Relaxed structures: ZnSe/ZnS on ZnS0.5Se0.5(001)

Each layer is strained to the substrate's lattice, and an alloy is one quasirandom cell.

Bulk ZnSe, strained in its (001) plane (ZnSe), relaxed in r2SCAN+rVV10:
{"group": "I-4m2", "cell": {"a": 3.895, "c": 5.812}, "sites": [["Se", "2d", 0, 0.5, 0.75], ["Zn", "2a", 0, 0, 0]]}

A superlattice of the two layers (6 S, 6 Se and 12 Zn atoms), relaxed in r2SCAN:
24
Lattice="3.8954 0 0 0 3.8954 0 0 0 33.0233" pbc="T T T"
Zn 0 0 0.706
Se 1.948 0 2.155
Zn 1.948 1.948 3.604
Se 0 1.948 5.054
Zn 0 0 6.504
Se 1.948 0 7.958
Zn 1.948 1.948 9.411
Se 0 1.948 10.861
Zn 0 0 12.31
Se 1.948 0 13.758
Zn 1.948 1.948 15.206
Se 0 1.948 16.653
Zn 0 0 18.106
S 1.948 0 19.412
Zn 1.948 1.948 20.716
S 0 1.948 22.014
Zn 0 0 23.314
S 1.948 0 24.612
Zn 1.948 1.948 25.911
S 0 1.948 27.213
Zn 0 0 28.516
S 1.948 0 29.819
Zn 1.948 1.948 31.122
S 0 1.948 32.426
